Relaxed structures from a DFT study of the intrinsic stacking fault on (111) in a random zinc-blende Cd0.25Zn0.75Te alloy

They can include metastable forms and reference structures, such as a clean host or a free molecule. Learned potentials proposed many of the starting structures, and made any amorphous part.

The alloy (18 Cd, 72 Te and 54 Zn atoms), relaxed in r2SCAN:
144
Lattice="13.2025 -7.6225 0 0 15.245 0 2.2004 1.2704 21.5872" pbc="T T T"
Zn 13.223 -2.532 0.381
Zn 2.199 1.302 0.397
Zn 4.384 5.007 0.449
Zn 8.793 5.037 0.387
Zn 13.179 5.107 0.384
Cd 2.146 8.916 0.443
Zn 11.051 8.867 0.401
Cd 8.863 -2.529 0.491
Zn 6.568 1.321 0.532
Zn 11.014 1.324 0.503
Cd 6.617 8.809 0.463
Zn 4.366 12.746 0.467
Te 13.206 -2.34 3.043
Te 2.291 1.348 3.033
Te 8.631 5.014 3.043
Te 13.205 4.965 3.03
Te 4.37 5.094 3.121
Te 10.876 8.962 3.053
Te 4.534 12.602 3.114
Te 6.578 1.252 3.189
Te 11.007 1.293 3.177
Te 8.834 -2.528 3.298
Te 6.584 8.844 3.277
Te 2.235 8.91 3.258
Cd 13.195 -4.986 3.994
Zn 6.613 -1.285 4.05
Zn 8.772 2.537 3.963
Zn 4.413 2.587 4.019
Cd 10.935 6.308 4.019
Zn 2.216 6.375 4.038
Cd 2.252 13.963 4.033
Zn 11.018 -1.231 4.075
Zn 13.22 2.516 4.051
Zn 6.54 6.313 4.072
Zn 4.43 10.141 4.113
Zn 8.737 10.177 4.071
Te 8.784 2.659 6.613
Te 6.566 -1.376 6.714
Te 11.023 -1.419 6.744
Te 4.287 2.626 6.687
Te 13.351 2.598 6.711
Te 2.207 6.368 6.714
Te 6.564 6.358 6.75
Te 8.684 10.161 6.724
Te 13.325 -5.041 6.805
Te 11.017 6.221 6.84
Te 4.406 10.163 6.779
Te 2.242 14.016 6.854
Zn 8.759 -2.585 7.606
Cd 11.024 1.278 7.612
Zn 4.371 5.105 7.64
Zn 8.741 5.095 7.633
Zn 2.248 8.868 7.613
Zn 13.277 -2.545 7.652
Zn 2.24 1.29 7.718
Cd 6.565 1.287 7.654
Zn 13.283 5.078 7.65
Zn 6.559 8.877 7.67
Cd 11.005 8.904 7.687
Zn 4.39 12.671 7.686
Te 8.65 -2.573 10.275
Te 13.349 -2.589 10.31
Te 4.403 5.042 10.319
Te 8.658 5.069 10.292
Te 13.335 5.143 10.289
Te 2.304 8.786 10.28
Te 2.245 1.27 10.391
Te 10.86 1.359 10.421
Te 6.608 8.885 10.355
Te 4.384 12.664 10.352
Te 6.563 1.275 10.476
Te 11.019 9.075 10.485
Zn 6.526 -1.278 11.215
Cd 10.998 -1.335 11.231
Zn 2.27 6.311 11.245
Zn 6.527 6.361 11.21
Cd 10.983 6.364 11.232
Zn 4.4 10.126 11.21
Zn 8.755 10.21 11.246
Zn 13.294 -5.063 11.292
Cd 13.259 2.525 11.318
Zn 4.392 2.557 11.298
Zn 8.706 2.616 11.29
Zn 2.259 13.992 11.258
Te 6.469 -1.203 13.852
Te 8.798 2.759 13.931
Te 2.201 6.3 13.915
Te 6.473 6.349 13.868
Te 4.231 10.071 13.869
Te 8.908 10.26 13.888
Te 2.206 13.936 13.926
Te 13.293 -5.116 13.956
Te 11.143 -1.351 14.038
Te 4.399 2.558 13.963
Te 11.155 6.315 14.035
Te 13.185 2.503 14.134
Cd 8.813 0.066 14.742
Zn 11.124 -3.869 14.849
Zn 4.327 0.028 14.8
Zn 6.555 3.877 14.827
Zn 4.327 7.592 14.82
Cd 6.515 11.405 14.827
Zn 13.281 -0.049 14.876
Zn 2.23 3.804 14.857
Zn 11.025 3.842 14.911
Cd 8.799 7.613 14.853
Zn 13.296 7.621 14.868
Zn 2.172 11.431 14.882
Te 11.165 -3.926 17.504
Te 4.277 -0.065 17.461
Te 13.334 -0.113 17.52
Te 8.805 0.011 17.534
Te 2.276 3.767 17.523
Te 6.597 3.982 17.486
Te 4.372 7.615 17.494
Te 13.247 7.606 17.536
Te 10.986 3.973 17.551
Te 6.436 11.33 17.63
Te 2.164 11.417 17.553
Te 8.804 7.669 17.672
Cd 8.823 -2.647 18.396
Zn 13.309 -2.619 18.408
Zn 2.192 1.26 18.442
Zn 4.39 5.124 18.421
Zn 13.216 5.103 18.445
Zn 6.54 8.816 18.442
Zn 11.072 8.837 18.432
Zn 2.214 8.887 18.402
Zn 4.318 12.705 18.434
Cd 6.519 1.329 18.45
Cd 11.096 1.317 18.471
Zn 8.779 5.142 18.474
Te 13.317 -2.619 21.065
Te 15.262 1.232 21.058
Te 2.235 1.277 21.12
Te 4.398 5.082 21.095
Te 8.779 5.067 21.138
Te 13.213 5.084 21.122
Te 6.554 8.731 21.076
Te 11.141 8.809 21.08
Te 4.385 12.845 21.081
Te 8.71 -2.498 21.19
Te 6.608 1.306 21.263
Te 10.993 1.432 21.277

The alloy (18 Cd, 72 Te and 54 Zn atoms), relaxed in r2SCAN:
144
Lattice="13.2025 -7.6225 0 0 15.245 0 -2.2004 1.2704 21.5879" pbc="T T T"
Zn 11.052 -6.382 0.354
Zn 2.188 1.303 0.423
Zn 4.377 5.018 0.438
Zn 8.799 5.027 0.399
Zn 0.018 5.087 0.379
Cd 2.134 8.915 0.441
Zn -0.027 12.721 0.378
Zn 4.372 -2.491 0.466
Cd 8.863 -2.528 0.495
Zn 6.581 1.32 0.547
Zn 11.013 1.326 0.47
Cd 6.622 8.811 0.511
Te 0.005 5.279 3.044
Te 10.89 8.955 2.995
Te -0.01 12.57 3.025
Te 11.014 1.296 3.137
Te 2.276 1.353 3.064
Te 8.657 4.993 3.06
Te 4.361 5.114 3.105
Te 4.546 12.613 3.111
Te 6.608 1.247 3.209
Te 8.848 -2.525 3.304
Te 6.603 8.849 3.331
Te 2.211 8.912 3.257
Zn 8.813 2.52 4.012
Cd -0.042 2.641 4.015
Zn 4.431 2.602 3.965
Cd 10.951 6.332 4.016
Cd 2.239 13.942 4.014
Zn 8.801 -5.07 4.068
Zn 6.629 -1.295 4.082
Zn 11.028 -1.205 4.054
Zn 6.556 6.286 4.056
Zn 2.202 6.384 4.055
Zn -0.007 10.129 4.075
Zn 4.406 10.149 4.084
Te 4.372 2.658 6.614
Te 8.936 -5.057 6.719
Te 11.025 -1.233 6.725
Te 8.958 2.588 6.68
Te 6.616 6.201 6.721
Te 2.167 6.373 6.738
Te 4.276 10.182 6.734
Te 6.594 -1.425 6.753
Te -0.12 2.639 6.829
Te 11.045 6.394 6.84
Te -0.004 10.168 6.751
Te 2.165 13.866 6.829
Zn 8.874 -2.558 7.604
Cd 6.626 1.283 7.596
Zn 11.053 1.26 7.622
Zn 4.35 5.105 7.607
Zn 8.873 5.074 7.606
Cd 6.612 8.882 7.618
Zn 11.011 -6.343 7.742
Cd 2.178 1.294 7.708
Zn -0.021 5.142 7.678
Zn 2.151 8.888 7.66
Zn -0.032 12.657 7.704
Zn 4.362 12.655 7.668
Te 8.95 -2.601 10.275
Te 11.099 1.171 10.284
Te 0.006 5.057 10.347
Te 4.261 5.075 10.272
Te 8.921 5.146 10.253
Te 2.201 8.89 10.349
Te 4.255 12.669 10.322
Te 11.032 -6.359 10.407
Te 6.458 1.358 10.408
Te 6.618 9.069 10.43
Te -0.03 12.659 10.368
Te 2.166 1.278 10.521
Cd 6.619 -1.334 11.229
Zn 11.059 -1.309 11.241
Zn 2.138 6.37 11.214
Cd 6.581 6.371 11.22
Zn -0.005 10.123 11.221
Zn 4.362 10.192 11.241
Zn 2.117 13.961 11.233
Zn 8.875 -5.065 11.284
Cd 8.847 2.538 11.308
Zn -0.018 2.56 11.304
Zn 4.316 2.627 11.292
Zn 11.04 6.36 11.26
Te 8.882 -5.113 13.948
Te 10.996 -1.322 13.911
Te 4.4 2.762 13.933
Te 2.076 6.347 13.872
Te 10.999 6.312 13.927
Te -0.169 10.066 13.876
Te 4.513 10.246 13.885
Te 2.062 14.035 13.868
Te 6.741 -1.349 14.036
Te -0.009 2.558 13.97
Te 6.752 6.317 14.023
Te 8.782 2.508 14.126
Cd 4.409 0.066 14.742
Zn 6.718 -3.867 14.849
Zn 2.153 3.874 14.829
Zn -0.075 7.585 14.82
Cd 2.122 11.394 14.828
Zn -0.079 15.271 14.803
Zn 11.024 -3.818 14.853
Zn 8.877 -0.044 14.871
Zn 6.625 3.846 14.909
Zn 10.972 3.808 14.882
Cd 4.4 7.606 14.864
Zn 8.889 7.625 14.864
Te 11.076 -3.855 17.519
Te 8.935 -0.109 17.512
Te 4.401 0.008 17.537
Te 2.199 3.979 17.491
Te 6.586 3.975 17.548
Te -0.022 7.612 17.496
Te 8.845 7.611 17.532
Te 6.764 11.317 17.504
Te -0.118 15.179 17.464
Te 10.97 3.794 17.551
Te 2.041 11.33 17.631
Te 4.403 7.665 17.679
Zn 8.908 -2.614 18.4
Zn 11.021 1.262 18.394
Zn -0.011 5.119 18.422
Zn 8.817 5.107 18.432
Zn 6.668 8.835 18.436
Zn 10.998 8.88 18.436
Cd 4.427 12.596 18.406
Zn -0.079 12.704 18.435
Cd 2.12 1.331 18.466
Cd 6.693 1.316 18.461
Zn 4.38 5.138 18.485
Zn 2.143 8.82 18.45
Te 10.86 1.226 21.047
Te 11.042 -6.352 21.112
Te 8.913 -2.615 21.054
Te -0.007 5.078 21.097
Te 8.811 5.085 21.104
Te 2.158 8.746 21.085
Te 6.728 8.802 21.085
Te -0.012 12.846 21.084
Te 4.377 5.066 21.151
Te 4.311 12.74 21.2
Te 2.205 1.317 21.283
Te 6.59 1.428 21.266

The alloy (18 Cd, 72 Te and 54 Zn atoms), relaxed in r2SCAN:
144
Lattice="13.2025 -7.6225 0 0 15.245 0 0 -2.5408 21.5862" pbc="T T T"
Zn 11.055 -6.377 0.371
Zn 2.199 1.305 0.414
Zn 4.376 5 0.446
Zn 8.797 5.021 0.424
Zn 0.023 5.081 0.378
Zn 13.181 5.096 0.364
Cd 2.135 8.909 0.447
Zn 4.364 -2.501 0.48
Cd 8.87 -2.541 0.541
Zn 6.57 1.333 0.509
Zn 11.009 1.326 0.479
Cd 6.625 8.814 0.461
Te 10.887 -6.276 3.017
Te 0.014 5.265 3.039
Te 0.005 12.57 3.006
Te 4.531 -2.64 3.127
Te 11.009 1.305 3.147
Te 2.291 1.362 3.056
Te 8.645 4.987 3.091
Te 4.357 5.081 3.117
Te 6.582 1.278 3.159
Te 6.601 8.847 3.277
Te 2.215 8.901 3.264
Te 8.85 -2.542 3.353
Cd 13.181 -4.994 4.028
Cd 2.231 -1.282 4.018
Zn 6.619 -1.246 4
Zn 11.05 -1.201 4.045
Zn 8.783 2.494 4.025
Zn 6.526 6.308 4.034
Cd 10.963 6.326 3.98
Zn 8.771 -5.107 4.113
Zn 4.424 2.584 4.051
Zn 2.213 6.367 4.053
Zn 0.002 10.139 4.065
Zn 4.422 10.122 4.085
Te 6.568 -1.146 6.645
Te 11.173 -1.212 6.707
Te 8.822 2.413 6.696
Te 4.36 2.57 6.733
Te 2.203 6.336 6.735
Te 6.47 6.337 6.695
Te 4.376 10.064 6.739
Te 0.039 10.216 6.735
Te 8.811 -5.253 6.775
Te 13.2 -5.047 6.846
Te 2.08 -1.174 6.829
Te 11.124 6.391 6.795
Cd 8.831 -2.532 7.587
Zn 6.555 1.316 7.597
Zn 11.083 1.29 7.581
Cd 8.799 5.071 7.64
Zn 6.551 8.823 7.62
Zn 2.17 8.854 7.631
Zn 11.06 -6.374 7.694
Cd 4.372 -2.532 7.704
Zn 2.186 1.325 7.694
Zn 0.058 5.088 7.662
Zn 4.353 5.073 7.669
Zn 0.012 12.698 7.73
Te 11.128 1.349 10.231
Te 11.142 -6.41 10.344
Te 6.467 1.271 10.265
Te 0.102 4.995 10.316
Te 2.17 8.856 10.313
Te 6.445 8.853 10.285
Te 8.664 -2.453 10.405
Te 2.213 1.243 10.362
Te 4.401 5.081 10.353
Te 8.813 5.258 10.447
Te 0.034 12.692 10.399
Te 4.368 -2.539 10.515
Cd 8.789 -5.142 11.239
Zn 4.345 2.561 11.219
Cd 8.788 2.557 11.222
Zn 2.203 6.334 11.218
Zn 6.558 6.389 11.241
Zn 4.312 10.142 11.213
Zn 0.048 10.17 11.249
Zn 2.185 -1.259 11.303
Cd 11.044 -1.254 11.305
Zn 6.52 -1.182 11.278
Zn 0.067 2.508 11.259
Zn 11.079 6.354 11.297
Te 6.6 -1.047 13.922
Te -0.001 2.492 13.926
Te 4.281 2.54 13.875
Te 2.038 6.265 13.875
Te 6.715 6.443 13.884
Te 0.001 10.117 13.917
Te 4.261 10.218 13.851
Te 8.935 -5.16 14.045
Te 2.193 -1.257 13.969
Te 8.957 2.501 14.025
Te 11.086 6.313 13.959
Te 10.983 -1.301 14.124
Cd 6.6 -3.742 14.734
Zn 4.355 0.063 14.824
Zn 2.131 3.783 14.819
Cd 4.327 7.587 14.838
Zn 2.123 11.455 14.795
Zn 11.075 -3.853 14.871
Zn 0.025 -0.009 14.857
Zn 8.824 0.03 14.911
Zn 13.174 -0.005 14.883
Cd 6.608 3.801 14.858
Zn 11.096 3.806 14.866
Zn 8.921 7.565 14.854
Te 11.132 -3.916 17.515
Te 6.599 -3.794 17.529
Te 0.072 -0.042 17.522
Te 4.4 0.171 17.484
Te 8.785 0.16 17.55
Te 2.176 3.807 17.495
Te 11.049 3.798 17.533
Te 8.963 7.508 17.511
Te 2.078 11.367 17.457
Te 13.167 -0.016 17.552
Te 4.247 7.521 17.639
Te 6.606 3.863 17.674
Zn 11.106 -6.422 18.403
Zn 2.191 1.312 18.412
Zn 11.014 1.294 18.436
Zn 8.875 5.022 18.44
Zn 0.016 5.075 18.399
Zn 13.198 5.072 18.439
Cd 6.629 8.799 18.407
Zn 2.122 8.892 18.43
Cd 4.314 -2.48 18.457
Cd 8.891 -2.498 18.475
Zn 6.582 1.337 18.471
Zn 4.342 5.006 18.453
Te 11.112 -6.426 21.059
Te 13.058 -2.588 21.053
Te 2.196 1.264 21.085
Te 6.581 1.265 21.135
Te 11.008 1.272 21.109
Te 4.354 4.92 21.088
Te 8.942 4.981 21.089
Te 2.191 9.025 21.077
Te 0.042 12.706 21.116
Te 6.516 8.943 21.202
Te 4.403 -2.506 21.27
Te 8.789 -2.397 21.281

The alloy (18 Cd, 72 Te and 54 Zn atoms), relaxed in r2SCAN:
144
Lattice="13.2025 -7.6225 0 0 15.245 0 -2.2004 1.2704 21.5854" pbc="T T T"
Zn 11.056 -6.374 0.378
Zn 2.193 1.3 0.428
Zn 4.378 5.012 0.435
Zn 8.791 5.034 0.398
Zn 0.029 5.077 0.369
Zn -0.02 12.711 0.364
Zn 4.365 -2.499 0.474
Cd 8.87 -2.525 0.477
Zn 6.576 1.33 0.549
Zn 11.008 1.33 0.496
Cd 6.624 8.82 0.504
Cd 2.14 8.916 0.47
Te 10.885 -6.267 3.024
Te 0.019 5.255 3.028
Te -0.003 12.553 3.005
Te 2.278 1.351 3.07
Te 8.632 5.016 3.057
Te 4.358 5.103 3.101
Te 4.524 12.612 3.12
Te 6.594 1.269 3.211
Te 10.995 1.305 3.17
Te 8.846 -2.502 3.284
Te 2.218 8.913 3.289
Te 6.6 8.874 3.323
Zn 6.615 -1.277 4.033
Zn 11.05 -1.22 4.02
Zn 4.419 2.601 4.003
Zn 8.786 2.55 4.023
Zn 6.527 6.319 4.045
Cd 10.956 6.325 3.957
Zn 2.207 6.371 4.043
Cd 2.218 13.947 4.024
Zn 8.78 -5.033 4.068
Cd -0.027 2.632 4.051
Zn -0.01 10.124 4.084
Zn 4.415 10.153 4.121
Te 8.856 -4.962 6.712
Te 6.573 -1.38 6.68
Te 11.178 -1.336 6.668
Te 4.347 2.656 6.658
Te 8.806 2.697 6.681
Te 2.182 6.345 6.713
Te 6.469 6.326 6.703
Te 11.107 6.306 6.766
Te -0.007 10.137 6.752
Te 4.372 10.166 6.776
Te 2.068 13.884 6.833
Te 0.014 2.522 6.867
Cd 8.869 0.008 7.547
Zn 6.548 3.824 7.559
Zn 11.043 3.816 7.636
Zn 0.039 7.623 7.624
Zn 4.327 7.631 7.604
Cd 8.792 7.628 7.627
Zn 6.607 11.375 7.602
Zn 11.05 -3.796 7.682
Cd 4.354 0.031 7.678
Zn 2.183 3.853 7.658
Zn 2.163 11.379 7.697
Zn -0.016 15.244 7.718
Te 6.492 3.722 10.212
Te 2.154 3.848 10.332
Te 11.116 3.89 10.299
Te -0.017 7.634 10.299
Te 4.251 7.67 10.279
Te 6.634 11.252 10.263
Te 11.025 -3.809 10.357
Te 8.946 -0.08 10.359
Te -0.01 0.044 10.372
Te 8.936 7.661 10.435
Te 2.193 11.436 10.371
Te 4.287 0.064 10.492
Zn 4.322 2.616 11.249
Zn 2.127 6.368 11.204
Cd 6.567 6.355 11.213
Zn 0 10.143 11.215
Zn 4.395 10.163 11.189
Zn 2.119 13.972 11.23
Zn 8.861 -5.08 11.274
Cd 6.614 -1.355 11.252
Zn 11.083 -1.312 11.268
Zn 0.001 2.56 11.258
Cd 8.83 2.564 11.301
Zn 11.073 6.359 11.287
Te 4.541 10.241 13.846
Te 8.885 -5.117 13.946
Te 11.015 -1.329 13.939
Te 0.01 2.541 13.94
Te 4.403 2.761 13.904
Te 2.073 6.349 13.871
Te -0.172 10.06 13.878
Te 2.057 14.034 13.874
Te 6.746 6.319 14.023
Te 11.009 6.304 13.955
Te 6.745 -1.352 14.063
Te 8.771 2.511 14.123
Cd 4.406 0.07 14.742
Zn 11.042 -3.834 14.844
Zn 2.159 3.869 14.816
Zn -0.065 7.587 14.843
Cd 2.141 11.379 14.802
Zn -0.074 15.268 14.824
Zn 6.725 -3.873 14.86
Zn 8.885 -0.042 14.875
Zn 6.615 3.849 14.908
Zn 10.97 3.798 14.893
Cd 4.395 7.612 14.863
Zn 8.888 7.621 14.866
Te 11.08 -3.864 17.511
Te 8.938 -0.104 17.519
Te 4.4 0.017 17.537
Te 2.201 3.976 17.477
Te 6.581 3.976 17.544
Te -0.021 7.615 17.513
Te 8.844 7.61 17.535
Te 6.761 11.317 17.51
Te -0.118 15.183 17.48
Te 10.966 3.789 17.559
Te 2.047 11.327 17.611
Te 4.402 7.672 17.679
Zn 8.913 -2.617 18.389
Zn 11.02 1.263 18.416
Zn -0.008 5.113 18.412
Zn 8.812 5.105 18.435
Zn 6.67 8.836 18.442
Zn 10.994 8.88 18.447
Cd 4.421 12.604 18.4
Zn -0.073 12.697 18.424
Cd 2.122 1.336 18.474
Cd 6.695 1.32 18.464
Zn 4.377 5.142 18.474
Zn 2.145 8.826 18.459
Te 8.92 -2.618 21.044
Te 11.041 -6.353 21.123
Te 10.862 1.229 21.07
Te 0.001 5.069 21.085
Te 4.377 5.069 21.139
Te 8.805 5.084 21.108
Te 2.159 8.747 21.093
Te 6.734 8.809 21.09
Te -0.006 12.834 21.072
Te 4.31 12.748 21.195
Te 2.207 1.312 21.289
Te 6.59 1.437 21.27

The alloy (18 Cd, 72 Te and 54 Zn atoms), relaxed in r2SCAN:
144
Lattice="13.2025 -7.6225 0 0 15.245 0 0 -2.5408 21.5874" pbc="T T T"
Zn 11.053 -6.37 0.389
Zn 2.199 1.304 0.42
Zn 4.376 5.013 0.427
Zn 8.793 5.036 0.398
Zn 0.028 5.084 0.376
Zn 13.178 5.095 0.355
Zn 4.362 -2.504 0.464
Cd 8.873 -2.526 0.484
Zn 6.576 1.333 0.544
Zn 11.001 1.332 0.499
Cd 6.623 8.821 0.508
Cd 2.141 8.917 0.47
Te 10.876 -6.263 3.038
Te 13.201 4.935 2.994
Te 0.022 5.26 3.038
Te 4.524 -2.647 3.108
Te 2.297 1.354 3.061
Te 8.641 5.016 3.058
Te 4.36 5.097 3.093
Te 6.601 1.271 3.204
Te 10.99 1.308 3.173
Te 8.858 -2.51 3.291
Te 2.225 8.911 3.289
Te 6.603 8.871 3.327
Cd 13.188 -5 4.028
Cd 2.225 -1.296 4.002
Zn 6.616 -1.282 3.992
Zn 11.054 -1.21 4.036
Zn 4.434 2.601 4.013
Zn 8.783 2.556 4.042
Zn 6.527 6.313 4.028
Cd 10.964 6.327 3.963
Zn 2.218 6.371 4.048
Zn 8.769 -5.034 4.108
Zn 13.196 2.504 4.063
Zn 4.421 10.145 4.135
Te 6.565 -1.374 6.63
Te 11.181 -1.312 6.687
Te 13.201 2.528 6.722
Te 4.37 2.661 6.671
Te 8.799 2.711 6.707
Te 2.206 6.345 6.721
Te 6.469 6.323 6.681
Te 8.828 -4.954 6.76
Te 2.079 -1.353 6.81
Te 0.04 2.505 6.841
Te 11.122 6.313 6.773
Te 4.376 10.157 6.794
Cd 8.839 0.007 7.535
Zn 6.57 -3.816 7.643
Zn 11.079 -3.803 7.62
Zn 11.057 3.818 7.63
Zn 6.545 3.854 7.616
Zn 0.071 7.646 7.604
Zn 4.355 7.62 7.641
Cd 8.788 7.609 7.618
Zn 0.007 -0.008 7.733
Cd 4.365 0.026 7.662
Zn 2.194 3.846 7.651
Zn 2.163 11.391 7.667
Te 11.129 -3.882 10.267
Te 6.478 -3.749 10.317
Te 8.688 -0.081 10.345
Te 2.184 3.829 10.322
Te 11.141 3.839 10.292
Te 6.447 3.859 10.288
Te 4.397 7.631 10.328
Te 0.12 7.706 10.272
Te 2.186 11.469 10.334
Te 0.019 -0.008 10.395
Te 8.822 7.437 10.421
Te 4.343 0.035 10.476
Cd 8.789 -5.115 11.232
Zn 0.055 2.513 11.249
Cd 8.789 2.587 11.22
Zn 6.559 6.341 11.226
Zn 2.207 6.351 11.201
Zn 0.057 10.176 11.247
Zn 4.333 10.168 11.173
Zn 2.182 -1.279 11.29
Cd 11.058 -1.263 11.299
Zn 6.517 -1.248 11.274
Zn 4.327 2.574 11.253
Zn 11.073 6.306 11.279
Te 4.263 10.231 13.826
Te 6.599 -1.083 13.925
Te 0 2.485 13.927
Te 4.271 2.541 13.911
Te 13.2 2.493 13.924
Te 2.027 6.255 13.867
Te 11.085 6.292 13.95
Te 6.713 6.423 13.877
Te 8.944 -5.152 14.046
Te 2.197 -1.283 13.963
Te 8.95 2.516 14.029
Te 10.982 -1.31 14.12
Cd 6.601 -3.768 14.769
Zn 0.027 -0.024 14.842
Zn 4.357 0.044 14.821
Zn 2.121 3.783 14.844
Cd 4.323 7.592 14.804
Zn 8.921 7.562 14.833
Zn 2.125 11.44 14.81
Zn 11.083 -3.856 14.886
Zn 8.818 0.03 14.887
Zn 13.171 -0.008 14.881
Cd 6.6 3.797 14.89
Zn 11.094 3.799 14.887
Te 11.136 -3.919 17.526
Te 0.075 -0.05 17.51
Te 4.4 0.162 17.483
Te 8.782 0.163 17.531
Te 2.172 3.807 17.514
Te 11.048 3.794 17.549
Te 8.966 7.505 17.494
Te 2.08 11.361 17.469
Te 6.598 -3.808 17.555
Te 13.164 -0.022 17.551
Te 4.243 7.518 17.611
Te 6.605 3.858 17.699
Zn 11.11 -6.432 18.396
Zn 2.189 1.304 18.411
Zn 11.01 1.286 18.436
Zn 8.874 5.03 18.445
Zn 0.013 5.077 18.419
Zn 13.199 5.07 18.446
Cd 6.628 8.774 18.406
Zn 2.122 8.883 18.426
Cd 4.315 -2.481 18.47
Cd 8.892 -2.489 18.463
Zn 6.58 1.324 18.476
Zn 4.341 5.015 18.457
Te 11.122 -6.427 21.051
Te 13.059 -2.576 21.075
Te 2.198 1.263 21.084
Te 6.579 1.26 21.139
Te 11.003 1.272 21.108
Te 4.359 4.939 21.092
Te 8.936 5.002 21.095
Te 2.188 9.023 21.07
Te 0.039 12.711 21.124
Te 6.514 8.936 21.198
Te 4.409 -2.501 21.285
Te 8.788 -2.376 21.27

The alloy (18 Cd, 72 Te and 54 Zn atoms), relaxed in r2SCAN:
144
Lattice="13.2025 -7.6225 0 0 15.245 0 2.2004 1.2704 21.5849" pbc="T T T"
Zn 13.226 -2.54 0.382
Zn 2.197 1.305 0.421
Zn 4.378 5.006 0.423
Zn 8.795 5.036 0.398
Zn 13.171 5.093 0.367
Zn 11.05 8.869 0.393
Cd 8.869 -2.527 0.482
Zn 6.571 1.327 0.537
Zn 11.005 1.329 0.504
Cd 6.619 8.818 0.497
Cd 2.141 8.916 0.472
Zn 4.366 12.739 0.466
Te 13.218 -2.353 3.042
Te 13.187 4.938 3.009
Te 10.884 8.974 3.043
Te 2.296 1.362 3.062
Te 8.65 5.015 3.058
Te 4.367 5.095 3.086
Te 4.538 12.599 3.11
Te 6.592 1.26 3.197
Te 10.996 1.304 3.178
Te 8.857 -2.51 3.288
Te 2.228 8.914 3.293
Te 6.606 8.862 3.316
Cd 13.187 -4.988 4.031
Zn 6.626 -1.285 4.021
Zn 8.774 2.543 4.009
Zn 4.437 2.603 4.016
Zn 6.535 6.305 4.027
Cd 10.956 6.329 4.012
Zn 2.225 6.367 4.03
Cd 2.23 13.948 3.971
Zn 11.042 -1.212 4.057
Zn 13.199 2.505 4.081
Zn 4.431 10.144 4.127
Zn 8.771 10.206 4.084
Te 6.583 -1.382 6.665
Te 11.154 -1.319 6.713
Te 13.203 2.52 6.745
Te 4.378 2.659 6.676
Te 8.775 2.685 6.664
Te 2.216 6.33 6.696
Te 6.475 6.308 6.681
Te 8.829 10.283 6.73
Te 13.244 -5.095 6.844
Te 11.1 6.315 6.828
Te 4.396 10.154 6.785
Te 2.087 13.886 6.776
Zn 11.056 -3.822 7.636
Cd 8.833 0.025 7.622
Zn 13.283 -0.008 7.575
Zn 6.56 3.84 7.624
Zn 11.011 3.781 7.598
Zn 4.356 7.614 7.61
Zn 2.188 11.392 7.649
Cd 4.362 0.02 7.652
Zn 2.21 3.846 7.669
Cd 8.757 7.63 7.66
Zn 13.233 7.628 7.689
Zn 6.594 11.408 7.661
Te 13.344 -0.08 10.229
Te 10.887 3.715 10.243
Te 11.02 -3.982 10.289
Te 2.233 3.81 10.347
Te 6.54 3.84 10.307
Te 4.373 7.632 10.291
Te 13.339 7.665 10.336
Te 2.307 11.513 10.308
Te 6.594 11.454 10.346
Te 8.68 0.059 10.448
Te 4.391 0.052 10.464
Te 8.636 7.677 10.47
Zn 13.263 -5.087 11.246
Zn 6.532 -1.276 11.247
Cd 11.026 -1.324 11.224
Zn 8.704 2.603 11.238
Zn 2.257 6.318 11.232
Zn 6.488 6.341 11.237
Cd 11.007 6.354 11.223
Zn 4.405 10.147 11.2
Zn 8.777 10.204 11.241
Cd 13.232 2.531 11.283
Zn 4.404 2.575 11.288
Zn 2.245 13.988 11.284
Te 13.285 -5.125 13.926
Te 6.466 -1.209 13.888
Te 8.794 2.762 13.896
Te 2.195 6.3 13.912
Te 6.452 6.337 13.898
Te 4.232 10.062 13.868
Te 8.935 10.264 13.887
Te 11.153 -1.34 14.038
Te 4.405 2.55 13.961
Te 11.158 6.321 14.033
Te 2.195 13.927 13.953
Te 13.173 2.502 14.107
Cd 8.817 0.074 14.742
Zn 4.322 0.022 14.817
Zn 2.226 3.797 14.835
Zn 6.557 3.862 14.839
Zn 4.315 7.589 14.84
Cd 8.793 7.612 14.846
Cd 6.526 11.387 14.827
Zn 11.14 -3.858 14.853
Zn 13.285 -0.041 14.879
Zn 11.016 3.843 14.894
Zn 13.29 7.626 14.882
Zn 2.165 11.417 14.881
Te 11.171 -3.923 17.504
Te 4.277 -0.064 17.476
Te 13.339 -0.106 17.521
Te 8.807 0.016 17.535
Te 2.274 3.762 17.505
Te 6.603 3.973 17.493
Te 10.984 3.973 17.533
Te 4.371 7.617 17.51
Te 13.246 7.614 17.545
Te 6.441 11.328 17.629
Te 2.161 11.41 17.551
Te 8.803 7.672 17.669
Cd 8.828 -2.644 18.392
Zn 13.316 -2.616 18.4
Zn 4.387 5.115 18.409
Zn 13.211 5.102 18.43
Zn 11.067 8.84 18.439
Zn 2.215 8.888 18.419
Zn 4.317 12.699 18.43
Zn 2.193 1.263 18.451
Cd 6.522 1.325 18.468
Cd 11.098 1.322 18.467
Zn 8.784 5.144 18.471
Zn 6.544 8.819 18.454
Te 13.321 -2.62 21.055
Te 15.26 1.232 21.074
Te 2.237 1.274 21.128
Te 4.393 5.074 21.082
Te 8.782 5.068 21.134
Te 13.203 5.08 21.104
Te 6.555 8.743 21.088
Te 11.133 8.81 21.089
Te 4.384 12.835 21.078
Te 8.713 -2.5 21.187
Te 6.605 1.306 21.281
Te 10.99 1.434 21.271
